Relaxed point defects in TaI2Cl2 (Immm)

Each is one defect in a periodic cell, named by the atoms that it adds and removes. Nearby atoms may have rearranged, and its site needn't be the most stable one. Unless it was free, the lattice is the bulk crystal's, which may come from another functional.

One interstitial H atom (Cl20HI20Ta10, charge +1), relaxed in r2SCAN+rVV10:
51
Lattice="-7.5031 -8.1821 0 -7.5031 0 9.816 -11.2546 4.0911 -4.908" pbc="T T T"
I -15.032 -4.06 -3.02
I -18.731 -4.199 -2.658
I -14.983 0.01 -2.257
I -7.452 -0.024 -2.248
I -11.224 -0.033 -1.897
Cl -13.211 -5.88 0.006
Cl -9.034 -5.881 0.006
Cl -5.943 -5.89 0
H -7.536 -5.741 0.004
Cl -20.751 -2.292 -0.002
Cl -16.734 -2.299 -0.011
Cl -13.27 -2.317 -0.008
Cl -9.185 -2.326 0.006
Cl -5.692 -2.307 0.019
Ta -1.549 -0.248 0.008
Ta -16.536 0.009 0.015
Ta -13.412 -0.005 0.013
Ta -9.036 -0.009 0.017
Ta -5.919 -0.002 0.02
Cl -13.249 2.311 0.01
Cl -9.186 2.304 0.001
I -18.738 -0.011 1.9
I -11.224 -0.007 1.917
I -3.667 0.012 1.895
I -14.967 -0.011 2.276
I -7.468 -0.002 2.279
I -18.753 -4.105 2.632
I -11.231 -4.061 2.631
I -22.537 -4.076 3.016
I -14.995 -4.093 2.991
I -7.475 -4.058 3.03
Cl -17.025 -6.413 4.921
Cl -12.952 -6.392 4.909
Ta -24.66 -4.302 4.908
Ta -20.294 -4.096 4.899
Ta -17.182 -4.101 4.893
Ta -12.805 -4.076 4.889
Ta -9.682 -4.071 4.908
Cl -20.495 -1.789 4.892
Cl -17.025 -1.789 4.887
Cl -12.96 -1.763 4.911
Cl -9.507 -1.759 4.926
Cl -5.441 -1.766 4.923
Cl -20.442 1.592 4.922
Cl -16.997 1.621 4.918
Cl -13.019 1.785 4.921
I -14.991 -4.07 6.792
I -18.75 -4.076 7.167
I -11.256 -4.078 7.17
I -7.491 -0.112 7.571
I -11.175 0.007 7.949

One interstitial H atom (Cl20HI20Ta10, charge -1), loosely relaxed in r2SCAN+rVV10:
51
Lattice="-7.5031 -8.1821 0 -7.5031 0 9.816 -11.2546 4.0911 -4.908" pbc="T T T"
I -15.024 -4.1 -3.023
I -18.782 -4.135 -2.641
I -7.495 0.044 -2.337
I -14.961 -0.052 -2.243
I -11.193 -0.051 -1.851
Cl -9.245 -5.903 -0.005
Cl -5.818 -5.89 -0.005
Cl -13.304 -5.761 0.012
H -7.5 -2.62 0.01
Cl -20.771 -2.377 0.018
Cl -16.686 -2.36 0.03
Cl -13.258 -2.357 0.034
Cl -9.032 -2.388 0.014
Cl -5.962 -2.385 0.012
Ta -16.52 -0.046 0.03
Ta -13.394 -0.037 0.027
Ta -1.597 -0.044 0.005
Ta -8.916 0.113 0.011
Ta -6.074 0.113 0.009
Cl -13.267 2.282 0.011
Cl -9.189 2.421 0.014
I -3.8 -0.05 1.881
I -18.741 -0.045 1.909
I -11.189 -0.044 1.892
I -14.959 -0.037 2.296
I -7.493 0.04 2.355
I -11.24 -4.162 2.643
I -18.753 -4.132 2.632
I -22.528 -4.114 2.997
I -14.997 -4.118 3.013
I -7.477 -4.159 3.06
Cl -17.068 -6.459 4.9
Cl -12.952 -6.471 4.91
Ta -12.802 -4.153 4.908
Ta -9.705 -4.152 4.928
Ta -24.728 -4.125 4.906
Ta -20.319 -4.123 4.899
Ta -17.206 -4.14 4.899
Cl -20.475 -1.804 4.898
Cl -17.027 -1.824 4.919
Cl -12.958 -1.834 4.928
Cl -9.519 -1.839 4.923
Cl -5.448 -1.822 4.923
Cl -20.49 1.725 4.92
Cl -17.061 1.742 4.9
Cl -12.993 1.745 4.887
I -15.008 -4.165 6.799
I -18.765 -4.134 7.172
I -11.263 -4.143 7.196
I -7.541 -0.041 7.55
I -11.311 -0.057 7.946
